Relaxed surfaces of MgCr2O4 (Fd-3m)

Miller indices refer to the conventional cell with roughly a = 8.3 Å. A slab's termination, or an adsorbate's site, needn't be the most stable one. Unless it was free, the lattice is the bulk crystal's, which may come from another functional.

A (100) slab (16 Cr, 8 Mg and 32 O atoms, net moment 0.9 μB), relaxed in PBEsol with the first 25 atoms held:
56
Lattice="5.8392 0 0 0 5.8392 0 0 0 30.099" pbc="T T F"
Cr 4.403 1.46 11.449
Cr 4.356 4.379 11.449
O 3.04 2.905 11.561
O 5.719 2.935 11.561
Mg 1.46 0 12.494
O 4.364 1.58 13.427
O 4.394 4.259 13.427
Cr 0 2.896 13.538
Cr 2.92 2.943 13.538
O 1.475 1.58 13.65
O 1.445 4.259 13.65
Mg 4.379 0 14.583
O 0.12 2.935 15.516
O 2.799 2.905 15.516
Cr 1.436 1.46 15.627
Cr 1.484 4.379 15.627
O 2.799 0.015 15.739
O 0.12 5.824 15.739
Mg 4.379 2.92 16.672
O 1.475 1.34 17.605
O 1.445 4.5 17.605
Cr 0 0.024 17.716
Cr 2.92 5.815 17.716
O 4.364 1.34 17.828
O 4.394 4.5 17.828
O 0.238 2.918 7.264
O 2.682 2.921 7.264
O 2.723 0.03 7.463
Cr 1.459 1.487 7.455
Cr 1.461 4.353 7.455
O 0.196 5.81 7.464
Mg 4.379 2.92 8.178
O 1.474 1.306 9.336
O 1.446 4.533 9.336
Cr 5.796 0.03 9.35
Cr 2.963 5.809 9.35
O 4.36 1.366 9.473
O 4.398 4.473 9.473
Mg 1.46 2.92 10.422
O 3.053 0.012 11.36
O 5.706 5.827 11.36
Mg 1.414 2.916 18.724
O 3.06 0.016 19.652
Cr 4.35 1.493 19.816
O 2.997 2.898 19.797
Cr 4.287 4.336 19.774
O 5.667 2.942 19.891
O 5.695 5.82 19.859
Mg 1.683 5.791 20.919
O 4.174 1.544 21.82
Cr 5.694 2.856 21.773
O 4.191 4.194 21.802
Cr 2.594 2.877 21.975
O 1.109 1.444 22.082
O 1.097 4.291 22.08
Mg 5.309 5.785 22.126

A (311) slab (40 Cr, 20 Mg and 80 O atoms, net moment 1.9 μB), relaxed in PBEsol:
140
Lattice="10.1942 0 0 -3.5048 11.2131 0 0 0 26.7825" pbc="T T F"
Cr 4.754 9.393 8.123
O 6.386 8.504 8.343
O 8.484 3.024 8.389
O 8.142 5.936 8.355
O 5.633 10.966 8.408
O 3.225 2.694 8.503
O 1.358 8.167 8.569
O 0.52 11.087 8.588
O 2.309 5.415 8.658
Mg -0.534 7.527 8.776
Mg 1.431 2.245 8.909
Cr -1.275 4.512 9.092
Cr 2.002 9.962 9.113
Mg 8.133 1.272 9.235
Cr 4.647 1.632 9.196
Cr 3.859 4.33 9.229
Mg 6.532 6.735 9.227
Cr 2.801 7.143 9.174
Cr -3.021 10.066 9.151
O 5.46 3.346 9.527
O 3.657 8.961 9.518
O 6.318 0.56 9.637
O 4.635 6.165 9.643
O 1.386 0.495 9.726
O -1.392 9.081 9.697
O 0.407 3.62 9.79
O -0.184 6.043 9.957
Cr -0.424 10.749 10.231
Cr 1.438 5.175 10.375
O 3.973 1.191 10.913
O 8.301 4.219 10.875
O 6.536 9.778 10.91
O 1.212 9.925 10.931
O 9.113 1.416 10.997
O 3.113 4.295 10.966
O 2.364 6.843 10.989
O 7.4 6.954 11.042
Mg 6.435 3.624 11.17
Mg 4.662 9.238 11.226
Cr 0.511 0.341 11.52
Cr 5.66 0.344 11.506
Cr 4.024 5.962 11.538
Cr -0.34 3.176 11.58
Cr -1.18 5.913 11.608
Cr -2.082 8.73 11.559
Mg 3.093 2.603 11.939
Mg 1.312 8.234 11.881
O -1.383 10.526 12.004
O 1.215 2.088 12.15
O 0.452 4.894 12.122
O -0.528 7.688 12.185
O 3.754 10.636 12.23
O 6.502 1.987 12.256
O 5.578 5.007 12.268
O 4.806 7.61 12.277
Cr 8.199 1.097 12.73
Cr 6.482 6.682 12.772
O 9.889 0.235 13.311
O 4.981 0.117 13.374
O 9.117 2.747 13.36
O 3.289 5.709 13.395
O 8.147 5.823 13.382
O 7.387 8.352 13.354
O 2.309 8.509 13.542
O 4.07 2.902 13.585
Mg -0.379 10.772 13.68
Mg 1.436 5.171 13.777
Cr 0.579 1.873 14.022
Cr -1.162 7.473 14.037
Cr 5.661 1.839 14.062
Cr 4.828 4.672 14.074
Cr 3.916 7.464 14.051
Cr 3.018 10.29 14.055
Mg 6.424 9.763 14.314
Mg 8.215 4.153 14.392
O 7.306 0.84 14.49
O 5.559 6.455 14.531
O 2.195 0.947 14.718
O 6.363 3.591 14.704
O 0.448 6.555 14.746
O -0.305 9.116 14.717
O 4.57 9.23 14.682
O 1.452 3.484 14.779
Cr 3.143 2.586 15.302
Cr 1.369 8.23 15.265
O 3.052 7.371 15.829
O 2.261 9.907 15.848
O -0.08 1.618 15.886
O 4.838 1.74 15.872
O 4.059 4.264 15.858
O -1.835 7.203 15.868
O -2.777 10.046 15.968
O -0.988 4.417 16.067
Mg 8.238 1.124 16.168
Mg 6.514 6.703 16.221
Cr 1.476 0.58 16.534
Cr -1.194 8.958 16.484
Cr 3.879 9.023 16.541
Cr 0.601 3.35 16.569
Cr 5.688 3.402 16.559
Cr -0.274 6.206 16.569
Mg 3.17 5.702 16.806
Mg 4.903 0.088 16.945
O 0.462 7.986 17.015
O 2.24 2.334 17.052
O 1.306 5.128 17.105
O 7.332 2.514 17.215
O 6.586 5.029 17.238
O 5.477 8.08 17.152
O -0.48 10.689 17.151
O 4.748 10.677 17.189
Cr 6.426 9.74 17.693
Cr 8.292 4.152 17.828
O -2.176 8.85 18.144
O 0.724 0.104 18.306
O -0.228 3.241 18.373
O -0.972 5.824 18.393
O 4.241 6.004 18.448
O 3.228 8.756 18.435
O 5.05 3.179 18.453
O 5.917 0.407 18.564
Mg 3.209 2.478 18.821
Mg 1.321 8.227 18.831
Cr 0.748 4.91 18.909
Cr -1.067 10.431 18.948
Cr 3.962 10.57 18.923
Cr 6.686 2.124 18.965
Cr 5.884 4.989 19.016
Cr 5.014 7.789 18.976
Mg -0.288 1.487 19.207
Mg -1.812 7.374 19.331
O 5.564 9.536 19.424
O 7.354 3.915 19.507
O 2.909 0.704 19.623
O 8.106 1.027 19.602
O 6.482 6.724 19.562
O 2.146 3.904 19.699
Cr 3.006 5.558 19.722
O 1.389 6.474 19.739
O -0.284 9.031 19.701

A (310) slab (32 Cr, 16 Mg and 64 O atoms, net moment 0.7 μB), relaxed in PBEsol with the first 42 atoms held:
112
Lattice="8.3561 0 0 0 13.0569 0 0 0 24.2941" pbc="T T F"
O 2.2 6.461 10.391
O 6.156 13.017 10.377
Mg 5.223 3.264 10.491
Cr 4.178 6.55 10.481
Mg 3.134 9.793 10.491
Cr 4.178 13.036 10.502
O 2.2 0.067 10.592
O 6.156 6.569 10.606
O 0.111 2.059 11.077
Cr 6.267 8.476 11.123
O 8.245 8.601 11.104
O 4.067 1.844 11.185
Cr 2.089 1.969 11.166
O 4.289 8.386 11.212
O 1.978 3.877 11.683
O 6.378 10.378 11.696
Mg 7.312 0.653 11.797
Cr 0 3.896 11.808
Mg 1.045 7.181 11.797
Cr 0 10.467 11.787
O 6.378 3.984 11.898
O 1.978 10.486 11.911
O 4.289 5.976 12.383
Cr 2.089 12.393 12.429
O 4.067 12.518 12.41
O 8.245 5.761 12.49
Cr 6.267 5.886 12.471
O 0.111 12.303 12.517
O 2.2 1.238 13.002
O 6.156 7.794 12.989
Cr 4.178 1.327 13.092
Mg 3.134 4.57 13.103
Cr 4.178 7.813 13.113
Mg 5.223 11.098 13.103
O 6.156 1.346 13.217
O 2.2 7.901 13.204
Cr 6.267 3.254 13.734
O 8.245 3.378 13.715
O 0.111 9.893 13.688
O 4.289 3.163 13.823
O 4.067 9.678 13.796
Cr 2.089 9.803 13.777
O 4.421 3.449 7.235
O 3.968 10.008 7.192
O 8.038 3.149 7.278
O 0.371 9.702 7.351
Cr 6.378 3.559 7.546
Cr 2.036 10.122 7.486
O 2.297 11.904 7.75
O 6.064 5.349 7.771
Mg 3.312 2.105 7.992
Cr 4.194 5.145 8.025
O 2.254 5.308 8.009
Mg 5.062 8.651 7.98
Cr 4.198 11.717 7.99
O 6.108 11.782 8.025
O 8.171 0.788 8.545
O 4.307 0.547 8.583
Cr 6.346 0.554 8.581
Cr 2.035 7.091 8.624
O 4.071 7.093 8.558
O 0.189 7.277 8.564
O 6.34 2.481 9.105
Cr 8.329 2.612 9.096
Mg 7.351 5.904 9.134
Cr 0.039 9.088 9.12
O 2.046 9.052 9.066
Mg 1.006 12.469 9.12
O 1.969 2.632 9.274
O 6.407 9.188 9.258
Cr 2.05 4.553 9.775
Cr 6.331 11.103 9.831
O 4.313 11.185 9.808
O 0.093 4.461 9.923
O 4.046 4.681 9.861
O 8.288 10.987 9.883
O 6.366 5.141 14.396
Cr -0.001 5.228 14.396
Mg 7.281 8.532 14.447
O 1.98 11.699 14.361
Cr 8.348 11.712 14.422
Mg 1.088 2.019 14.452
O 1.973 5.278 14.501
O 6.375 11.805 14.487
O 8.244 0.573 15.002
O 4.296 0.756 14.995
O 4.062 7.331 15.036
Cr 6.274 0.642 15.114
O 0.108 7.11 15.078
Cr 2.101 7.198 15.076
O 6.148 2.527 15.621
Cr 4.149 2.633 15.622
O 2.216 9.076 15.645
Cr 4.225 9.239 15.602
O 2.296 2.685 15.833
Mg 3.143 12.544 15.844
Mg 5.151 6.006 15.873
O 6.063 9.13 15.854
Cr 6.079 11.007 16.197
O 0.213 4.394 16.263
Cr 2.184 4.562 16.257
O 8.09 10.906 16.277
O 4.125 4.388 16.381
O 4.159 10.944 16.423
Mg 6.688 4.006 16.668
Cr 8.332 6.206 16.745
Mg 1.608 10.52 16.727
Cr 8.322 12.763 16.672
O 1.906 6.427 16.846
O 6.398 12.845 16.848
O 6.575 5.869 17.211
O 1.709 12.413 17.178

A (331) slab (48 Cr, 24 Mg and 96 O atoms), relaxed in PBEsol:
168
Lattice="5.8392 0 0 0 25.7395 0 0 0 26.3571" pbc="T T F"
O 2.872 21.847 7.294
Mg 3.035 18.298 7.991
O 1.471 19.367 8.012
O 4.536 19.459 8.012
Cr 2.765 23.681 7.979
O 1.931 25.247 7.987
O 1.608 6.721 8.116
O 4.357 6.798 8.125
O 4.869 0.455 8.2
Mg 0.029 5.638 8.157
O 1.889 13.169 8.313
Cr 4.278 21.256 8.452
Cr 1.618 21.133 8.576
Cr 4.413 8.596 8.802
Cr 5.64 1.889 8.868
Cr 1.651 8.398 8.884
O 1.294 10.174 8.909
O 4.364 10.461 8.95
Cr 2.712 14.661 8.903
O 4.363 23.264 8.881
Mg 0.112 24.635 8.908
O 0.047 3.899 8.977
O 3.006 16.627 8.953
O 2.963 4.295 9.072
Mg 2.707 11.523 9.116
O 0.071 16.983 9.055
O 1.397 23.051 9.077
Mg 3.02 0.598 9.274
Cr 0.078 18.927 9.269
Cr 3.006 6.167 9.363
Mg 0.189 13.442 9.498
O 0.006 20.865 9.633
O 1.431 1.854 9.821
O 4.362 14.561 9.795
O 3.021 21.164 9.893
O 3.089 8.077 10.004
O 5.824 8.263 9.956
O 4.322 1.9 10.165
O 1.444 14.732 10.232
Cr 1.563 3.786 10.325
Cr 4.389 3.816 10.33
Cr 5.765 10.2 10.294
Cr 4.517 16.558 10.308
Cr 1.499 16.656 10.327
Cr 2.937 23.094 10.313
O 4.544 18.491 10.714
O 1.621 5.73 10.779
O 4.303 5.722 10.798
O 1.404 18.568 10.753
O 3.005 24.994 10.805
O 0.055 12.086 10.874
O 0.056 25.241 10.86
O 2.939 12.303 10.956
Mg 3.004 19.616 11.108
Mg 0.033 6.769 11.23
Cr 0.072 1.45 11.25
Cr 3.012 14.259 11.32
Mg 0.061 21.751 11.377
O 0.057 3.401 11.61
O 3.018 16.21 11.61
O 2.971 3.644 11.693
O 0.086 16.483 11.691
O 4.324 22.873 11.728
Mg 2.963 8.937 11.775
O 1.343 9.993 11.754
O 1.644 22.854 11.778
O 4.559 10.005 11.852
Cr 1.524 24.815 12.099
Cr 4.452 24.807 12.141
Cr 4.417 11.92 12.211
Cr 0.043 18.383 12.182
Cr 2.953 5.515 12.257
Cr 1.505 11.894 12.253
O 1.398 0.981 12.655
O 4.584 0.981 12.653
O 1.675 13.827 12.709
O 4.331 13.831 12.716
O 0.058 20.296 12.764
Mg 2.993 2.11 12.9
O 3.002 7.381 12.902
Mg 0.089 14.976 12.944
O 2.953 20.462 12.851
O 0.057 7.601 12.959
Cr 2.999 22.424 13.139
Cr 0.079 9.562 13.218
Mg 3.009 17.01 13.412
O 2.976 24.385 13.398
Mg 0.073 4.136 13.458
O 0.034 11.524 13.505
O 0.082 24.605 13.455
O 2.977 11.69 13.592
O 1.411 18.155 13.64
O 4.594 18.159 13.647
O 1.665 5.266 13.704
O 4.318 5.266 13.702
Cr 0.034 0.732 14.1
Cr 1.498 20.066 14.145
Cr 4.425 20.093 14.103
Cr 1.533 7.179 14.216
Cr 2.963 13.603 14.174
Cr 4.444 7.171 14.258
O 1.639 21.981 14.505
O 1.404 9.113 14.629
O 4.563 9.132 14.579
O 4.262 21.993 14.602
Mg 0.044 23.049 14.582
O 0.052 2.603 14.664
O 2.977 2.845 14.748
O 3.005 15.503 14.665
O 0.099 15.776 14.745
Mg 2.981 10.235 14.979
Cr 0.093 17.727 15.036
Cr 2.991 4.797 15.107
Mg 2.953 25.217 15.127
Mg 0.085 12.37 15.248
O 0.019 19.683 15.4
O 2.976 6.746 15.497
O 2.974 19.9 15.482
O 1.384 0.525 15.559
O 4.541 0.517 15.579
O 0.085 6.992 15.552
O 4.324 13.418 15.603
O 1.625 13.495 15.642
Cr 1.469 2.431 16.027
Cr 4.483 2.461 16.032
Cr 0.017 8.893 16.043
Cr 4.419 15.33 16.029
Cr 1.597 15.428 16.048
O 4.364 17.254 16.124
Cr 2.845 21.786 16.062
O 1.403 4.347 16.193
O 2.905 23.723 16.401
O 0.17 23.909 16.354
O 4.351 4.393 16.536
O 0.102 10.822 16.463
O 1.443 17.425 16.561
O 2.926 11.121 16.724
Mg 3.108 18.544 16.858
Cr 0.087 0.08 16.994
Mg 0.101 5.649 17.083
Cr 2.998 13.059 17.087
Mg 5.626 20.463 17.241
O 0.044 1.952 17.286
O 4.317 8.936 17.28
O 2.991 15.003 17.301
O 2.967 2.348 17.38
Mg 3.033 7.351 17.449
O 0.086 15.359 17.403
O 1.444 21.525 17.407
O 4.213 21.811 17.448
Cr 2.721 4.357 17.489
O 1.444 8.722 17.476
Cr 5.631 17.325 17.453
Cr 4.57 23.589 17.472
Cr 1.494 23.39 17.555
Cr 4.538 10.854 17.781
Cr 1.359 10.73 17.905
O 4.808 18.817 18.043
Mg 2.949 0.608 18.2
O 1.95 5.792 18.157
O 1.438 25.187 18.232
O 4.528 25.264 18.241
O 1.617 12.528 18.344
O 4.391 12.62 18.344
O 4.851 6.739 18.37
Cr 5.685 8.306 18.378
Mg 0.116 13.689 18.366
O 5.792 10.14 19.062

A (100) slab (32 Cr, 16 Mg and 64 O atoms), relaxed in PBEsol with the first 54 atoms held:
112
Lattice="5.8392 0 0 0 11.6784 0 0 0 31.0323" pbc="T T F"
O 4.259 1.445 12.271
O 1.58 1.475 12.271
O 1.58 7.314 12.271
O 4.259 7.284 12.271
Cr 2.896 0 12.383
Cr 2.943 2.92 12.383
Cr 2.896 5.839 12.383
Cr 2.943 8.759 12.383
O 1.58 4.364 12.494
O 4.259 4.394 12.494
O 1.58 10.204 12.494
O 4.259 10.234 12.494
Mg 0 1.46 13.427
Mg 0 7.299 13.427
O 2.905 3.04 14.36
O 2.935 5.719 14.36
O 2.905 8.879 14.36
O 2.935 11.558 14.36
Cr 1.46 4.403 14.472
Cr 4.379 4.356 14.472
Cr 1.46 10.242 14.472
Cr 4.379 10.195 14.472
O 0.015 3.04 14.583
O 5.824 5.719 14.583
O 0.015 8.879 14.583
O 5.824 11.558 14.583
Mg 2.92 1.46 15.516
Mg 2.92 7.299 15.516
O 1.34 4.364 16.449
O 4.5 4.394 16.449
O 1.34 10.204 16.449
O 4.5 10.234 16.449
Cr 0.024 0 16.561
Cr 5.815 2.92 16.561
Cr 0.024 5.839 16.561
Cr 5.815 8.759 16.561
O 4.5 1.445 16.672
O 1.34 1.475 16.672
O 1.34 7.314 16.672
O 4.5 7.284 16.672
Mg 2.92 4.379 17.605
Mg 2.92 10.219 17.605
O 5.824 0.12 18.538
O 0.015 2.799 18.538
O 5.824 5.959 18.538
O 0.015 8.639 18.538
Cr 1.46 1.436 18.65
Cr 4.379 1.484 18.65
Cr 1.46 7.275 18.65
Cr 4.379 7.323 18.65
O 2.935 0.12 18.761
O 2.905 2.799 18.761
O 2.935 5.959 18.761
O 2.905 8.639 18.761
O 1.43 4.376 8.057
O 4.41 4.383 8.057
O 1.227 10.206 8.138
O 4.613 10.231 8.138
O 1.322 1.609 8.334
O 4.514 1.596 8.335
Mg 2.915 2.929 8.348
Mg 2.924 5.829 8.348
O 4.517 7.149 8.334
O 1.326 7.163 8.335
Cr 5.817 8.783 8.323
Cr 0.022 11.654 8.323
Cr 5.83 3.066 8.381
Cr 0.009 5.693 8.38
Mg 2.92 10.219 9.105
O 5.814 0.13 10.206
O 0.022 2.787 10.248
O 5.817 5.971 10.248
O 0.026 8.629 10.206
Cr 1.473 1.414 10.307
Cr 4.37 1.475 10.316
Cr 1.469 7.283 10.316
Cr 4.366 7.344 10.307
O 2.94 0.093 10.394
O 2.902 2.761 10.383
O 2.937 5.998 10.382
O 2.899 8.666 10.394
Mg 0 10.218 11.344
Mg 0 4.38 11.362
Mg 0.047 4.396 19.669
Mg 0.018 10.206 19.668
O 4.182 1.444 20.565
O 4.343 7.28 20.64
Cr 2.862 0.007 20.73
O 1.516 1.489 20.725
Cr 2.939 2.93 20.721
O 1.618 7.313 20.659
O 4.306 4.339 20.804
O 1.635 4.377 20.811
Cr 2.953 5.868 20.787
Cr 3.013 8.726 20.758
O 1.623 10.182 20.773
O 4.279 10.313 20.811
Mg 5.551 1.493 21.815
Mg 0.044 7.325 21.958
O 2.997 3.02 22.719
Cr 4.553 4.321 22.694
Cr 1.522 4.439 22.696
O 3.09 5.585 22.696
O 3.046 9.07 22.669
Cr 1.529 10.269 22.654
Cr 4.551 10.3 22.694
O 3.011 11.645 22.726
O 0.069 5.61 22.895
O 0.098 9.051 22.877
O 0.234 0.011 22.972
O 0.253 2.973 22.984
Mg 1.842 1.496 23.12
